Relaxed point defects in Zr2Nb2Si2Mn3Fe3 (P-6m2)

Each is one defect in a periodic cell, named by the atoms that it adds and removes. Nearby atoms may have rearranged, and its site needn't be the most stable one. Unless it was free, the lattice is the bulk crystal's, which may come from another functional.

One Zr vacancy (Fe12Mn12Nb8Si8Zr7, net moment 15.6 μB), relaxed in r2SCAN:
47
Lattice="-4.9906 0 8.1233 -4.9906 0 -8.1233 4.9906 -8.5006 0" pbc="T T T"
Si -2.528 -4.269 -6.061
Si -4.99 -0.049 -6.086
Nb -2.332 -7.041 -5.583
Fe 0.001 -7.087 -4.084
Fe -1.232 -5.011 -4.08
Fe -2.501 -2.846 -4.06
Fe -6.246 -0.753 -4.067
Fe -3.733 -0.753 -4.067
Fe -3.766 -4.996 -4.05
Nb -2.517 -7.12 -2.6
Nb 2.518 -7.12 -2.6
Nb -4.99 -2.895 -2.555
Nb 0.001 -2.866 -2.638
Si -2.493 -4.282 -2.064
Si -4.99 -0.026 -2.075
Zr 0.001 -5.68 -1.568
Zr -4.99 -5.701 -1.498
Zr -7.488 -1.442 -1.543
Zr -2.492 -1.442 -1.543
Mn -3.722 -7.8 -0.021
Mn -1.272 -7.805 -0.01
Mn 1.273 -7.805 -0.01
Mn 3.724 -7.8 -0.021
Mn -2.498 -5.72 0.006
Mn 2.499 -5.72 0.006
Mn -6.22 -3.567 0.012
Mn -3.76 -3.567 0.012
Mn -1.216 -3.551 -0.01
Mn 1.217 -3.551 -0.01
Mn -4.99 -1.469 -0.01
Mn 0.001 -1.488 -0.019
Zr 0.001 -5.692 1.569
Zr -7.479 -1.434 1.57
Zr -2.501 -1.434 1.57
Si -2.461 -4.269 2.062
Si -4.99 -0.021 2.06
Nb -2.657 -7.041 2.541
Nb -4.99 -3.128 2.503
Nb 0.001 -2.871 2.566
Fe 0.001 -7.086 4.043
Fe -3.758 -5.011 4.043
Fe -6.259 -0.755 4.03
Fe -3.721 -0.755 4.03
Fe -1.223 -4.996 4.074
Fe -2.488 -2.846 4.063
Si -4.99 -0.033 6.03
Si -2.496 -4.282 6.06

One Nb vacancy (Fe12Mn12Nb7Si8Zr8, net moment 14.5 μB), relaxed in r2SCAN:
47
Lattice="-4.9906 0 8.1233 -4.9906 0 -8.1233 4.9906 -8.5006 0" pbc="T T T"
Si -2.495 -4.231 -6.065
Si -5.052 -0.042 -6.075
Fe -0.018 -7.061 -4.067
Fe -3.761 -4.965 -4.064
Fe -1.23 -4.965 -4.064
Fe -2.495 -2.801 -4.061
Fe -6.268 -0.723 -4.064
Fe -3.736 -0.716 -4.071
Nb -2.495 -7.088 -2.573
Nb -4.989 -2.843 -2.568
Nb -0.002 -2.843 -2.568
Si -2.495 -4.245 -2.068
Si -4.988 -0.016 -2.093
Zr -2.495 -1.386 -1.556
Zr -5.011 -5.658 -1.542
Zr 0.021 -5.658 -1.542
Zr -7.486 -1.41 -1.527
Mn -3.741 -7.769 -0.082
Mn -1.249 -7.769 -0.082
Mn 1.276 -7.767 -0.026
Mn 3.715 -7.767 -0.026
Mn -2.495 -5.695 -0.04
Mn 2.495 -5.696 0.021
Mn -6.212 -3.51 0.03
Mn -3.766 -3.529 -0.011
Mn -1.225 -3.529 -0.011
Mn 1.221 -3.51 0.03
Mn -4.99 -1.446 -0.021
Mn 0 -1.446 -0.021
Zr -2.495 -1.399 1.524
Zr -4.875 -5.724 1.625
Zr -0.116 -5.724 1.625
Zr -7.486 -1.239 1.617
Si -4.929 -0.042 2.048
Si -2.495 -4.161 2.059
Nb 2.495 -7.086 2.573
Nb -5.006 -2.838 2.562
Nb 0.015 -2.838 2.562
Fe 0.018 -7.061 4.056
Fe -3.761 -4.955 4.064
Fe -1.229 -4.955 4.064
Fe -2.495 -2.795 4.07
Fe -6.245 -0.716 4.053
Fe -3.713 -0.723 4.059
Nb -2.495 -7.093 5.382
Si -4.993 -0.016 6.03
Si -2.495 -4.22 6.074

One Mn vacancy (Fe12Mn11Nb8Si8Zr8, net moment 14.2 μB), relaxed in r2SCAN:
47
Lattice="-4.9906 0 8.1233 -4.9906 0 -8.1233 4.9906 -8.5006 0" pbc="T T T"
Si -2.495 -4.265 -6.066
Si -4.99 -0.011 -6.06
Fe 0 -7.067 -4.062
Fe -3.76 -4.972 -4.055
Fe -1.23 -4.972 -4.055
Fe -2.495 -2.812 -4.076
Fe -6.254 -0.725 -4.062
Fe -3.727 -0.725 -4.061
Nb -2.495 -7.114 -2.571
Nb 2.495 -7.103 -2.606
Nb -4.992 -2.851 -2.579
Nb 0.002 -2.851 -2.579
Si -2.495 -4.226 -2.073
Si -4.991 -0.011 -2.063
Zr -4.999 -5.668 -1.559
Zr 0.008 -5.668 -1.559
Zr -7.486 -1.426 -1.555
Zr -2.495 -1.405 -1.549
Mn 1.27 -7.779 0
Mn 3.72 -7.779 0
Mn -3.697 -7.707 0
Mn -1.294 -7.707 0
Mn 2.495 -5.705 0
Mn -3.745 -3.599 0
Mn -1.246 -3.599 0
Mn -6.202 -3.528 0
Mn 1.211 -3.528 0
Mn -4.98 -1.45 0
Mn -0.011 -1.45 0
Zr -2.495 -1.405 1.549
Zr -4.999 -5.668 1.559
Zr 0.008 -5.668 1.559
Zr -7.486 -1.426 1.555
Si -2.495 -4.226 2.073
Si -4.991 -0.011 2.063
Nb -2.495 -7.114 2.571
Nb 2.495 -7.103 2.606
Nb -4.992 -2.851 2.579
Nb 0.002 -2.851 2.579
Fe 0 -7.067 4.062
Fe -3.76 -4.972 4.055
Fe -1.23 -4.972 4.055
Fe -2.495 -2.812 4.076
Fe -6.254 -0.725 4.062
Fe -3.727 -0.725 4.061
Si -2.495 -4.265 6.066
Si -4.99 -0.011 6.06

One Fe vacancy (Fe11Mn12Nb8Si8Zr8, net moment 13.5 μB), relaxed in r2SCAN:
47
Lattice="-4.9906 0 8.1233 -4.9906 0 -8.1233 4.9906 -8.5006 0" pbc="T T T"
Si -2.495 -4.241 -6.054
Si -4.991 -0.031 -6.069
Fe -3.762 -4.957 -4.062
Fe -1.226 -5.012 -4.062
Fe -2.512 -2.787 -4.062
Fe -6.247 -0.619 -4.062
Fe -3.734 -0.619 -4.062
Nb -2.564 -7.079 -2.562
Nb 2.564 -7.079 -2.562
Nb -4.991 -2.819 -2.577
Nb 0 -2.849 -2.579
Si -2.495 -4.241 -2.069
Si -4.991 -0.031 -2.055
Zr 0 -5.679 -1.587
Zr -4.991 -5.637 -1.521
Zr -7.493 -1.402 -1.547
Zr -2.489 -1.402 -1.547
Mn -3.717 -7.774 0.005
Mn -1.274 -7.774 -0.005
Mn 1.274 -7.774 -0.005
Mn 3.717 -7.774 0.005
Mn -2.495 -5.683 0
Mn 2.495 -5.683 0
Mn -6.211 -3.523 0.008
Mn -3.771 -3.523 0.008
Mn -1.22 -3.523 -0.008
Mn 1.22 -3.523 -0.008
Mn -4.991 -1.445 0.013
Mn 0 -1.445 -0.013
Zr 0 -5.637 1.521
Zr -7.479 -1.402 1.547
Zr -2.502 -1.402 1.547
Zr -4.991 -5.679 1.587
Si 0 -8.493 2.064
Si -2.496 -4.241 2.069
Nb -2.427 -7.079 2.562
Nb 2.427 -7.079 2.562
Nb -4.991 -2.849 2.579
Nb 0 -2.819 2.577
Fe 0 -7.049 4.062
Fe -3.765 -5.012 4.062
Fe -1.228 -4.957 4.062
Fe -2.479 -2.787 4.062
Fe -6.248 -0.715 4.062
Fe -3.733 -0.715 4.062
Si 0 -8.493 6.059
Si -2.496 -4.241 6.054

One Si vacancy (Fe12Mn12Nb8Si7Zr8, net moment 14.1 μB), relaxed in r2SCAN:
47
Lattice="-4.9906 0 8.1233 -4.9906 0 -8.1233 4.9906 -8.5006 0" pbc="T T T"
Si -2.487 -4.243 -6.062
Fe 0 -7.078 -4.092
Fe -3.762 -4.962 -4.058
Fe -1.23 -4.976 -4.062
Fe -2.494 -2.812 -4.058
Fe -6.235 -0.711 -4.131
Fe -3.746 -0.711 -4.131
Nb -2.495 -7.092 -2.576
Nb 2.495 -7.092 -2.576
Nb 0 -2.856 -2.57
Nb -4.991 -2.842 -2.558
Si -2.495 -4.255 -2.055
Si -4.991 -0.018 -2.081
Zr 0 -5.667 -1.551
Zr -4.991 -5.652 -1.537
Zr -7.486 -1.412 -1.546
Zr -2.496 -1.412 -1.546
Mn -3.716 -7.781 -0.009
Mn -1.27 -7.777 0.004
Mn 1.27 -7.777 0.004
Mn 3.716 -7.781 -0.009
Mn -2.494 -5.694 0.01
Mn 2.494 -5.694 0.01
Mn -6.213 -3.525 0.008
Mn -3.768 -3.525 0.008
Mn -1.22 -3.511 0.002
Mn 1.22 -3.511 0.002
Mn -4.991 -1.439 0.002
Mn 0 -1.401 0.035
Zr 0 -5.657 1.528
Zr -4.991 -5.681 1.568
Zr -7.489 -1.403 1.56
Zr -2.492 -1.403 1.56
Si -2.503 -4.243 2.062
Si -4.991 -0.012 2.068
Nb -2.424 -7.063 2.598
Nb 2.424 -7.063 2.598
Nb -4.991 -2.85 2.568
Nb 0 -2.905 2.588
Fe 0 -7.058 4.067
Fe -3.76 -4.976 4.061
Fe -1.228 -4.962 4.065
Fe -2.496 -2.812 4.065
Fe -6.256 -0.728 4.063
Fe -3.725 -0.728 4.063
Si -2.496 -4.255 6.068
Si -4.991 -0.006 6.053
